Relaxed point defects in AgScSi2O6 (C2/c)

Each is one defect in a periodic cell, named by the atoms that it adds and removes. Nearby atoms may have rearranged, and its site needn't be the most stable one. Unless it was free, the lattice is the bulk crystal's, which may come from another functional.

One O vacancy (Ag8O47Sc8Si16), relaxed in HSE06:
79
Lattice="-9.9566 0 0.0102 -11.5253 9.2026 5.1563 11.5253 9.2026 -5.1563" pbc="T T T"
O 2.548 9.771 -4.443
Ag 6.166 7.346 -3.877
Sc 1.161 8.197 -3.858
Si 4.095 9.881 -3.881
Si 8.228 10.002 -3.799
O -0.354 6.864 -3.65
O -0.181 9.871 -3.298
O -2.657 9.276 -2.652
O 4.216 8.785 -2.627
O -0.752 4.557 -2.514
O -0.74 13.749 -2.515
Ag 4.625 11.532 -2.281
O 1.729 8.519 -1.852
O -3.209 13.202 -1.862
O -3.222 3.962 -1.844
O -3.126 7.006 -1.485
O 1.858 11.592 -1.522
Si -1.669 3.818 -1.363
Si -6.679 8.313 -1.358
Sc -4.569 5.628 -1.318
Ag 0.35 6.476 -1.276
Sc 0.379 10.202 -1.298
Si -1.67 13.035 -1.349
Sc -4.571 14.837 -1.28
Ag 0.404 15.707 -1.273
Si 2.467 3.807 -1.178
Si -2.548 8.484 -1.212
Si 2.425 13.059 -1.209
O -1.082 2.358 -1.065
O -1.093 11.57 -1.071
O -6.075 16.177 -1.072
O -6.157 6.844 -0.966
O -5.942 3.916 -0.659
O -0.99 8.582 -0.721
O -5.958 13.136 -0.734
O -3.453 9.197 -0.058
O -6.486 0.112 0.029
O -8.415 4.519 -0.008
O -6.511 9.247 -0.003
O -8.435 13.731 -0.021
O -1.505 4.661 0.054
O -1.533 13.877 0.063
O -3.947 5.3 0.705
O -8.97 9.864 0.699
O -4.016 14.462 0.71
O -3.865 2.277 1.078
O -8.831 6.87 1.061
O -3.819 11.515 1.131
O -8.917 16.004 1.092
Si -12.351 5.394 1.23
Si -7.413 9.967 1.17
Si -12.427 14.592 1.223
Ag -10.246 2.704 1.263
Sc -5.181 3.756 1.261
Ag -5.337 7.387 1.286
Sc -10.331 8.238 1.278
Si -3.289 10.028 1.343
Ag -10.37 11.923 1.318
Sc -5.331 12.776 1.274
Si -8.265 5.407 1.376
Si -8.295 14.565 1.395
O -11.788 6.856 1.522
O -6.83 11.43 1.466
O -6.717 5.247 1.868
O -11.698 9.862 1.865
O -6.741 14.454 1.867
O -9.211 4.726 2.548
O -14.171 9.293 2.514
O -7.278 9.132 2.593
O -9.197 13.83 2.558
O -9.751 8.567 3.277
O -14.629 6.994 3.648
O -9.629 11.542 3.702
Si -18.161 8.447 3.781
Ag -16.136 11.075 3.848
Si -14.042 8.461 3.93
Sc -11.123 10.18 3.875
O -12.499 8.558 4.435
O -14.965 9.191 5.081
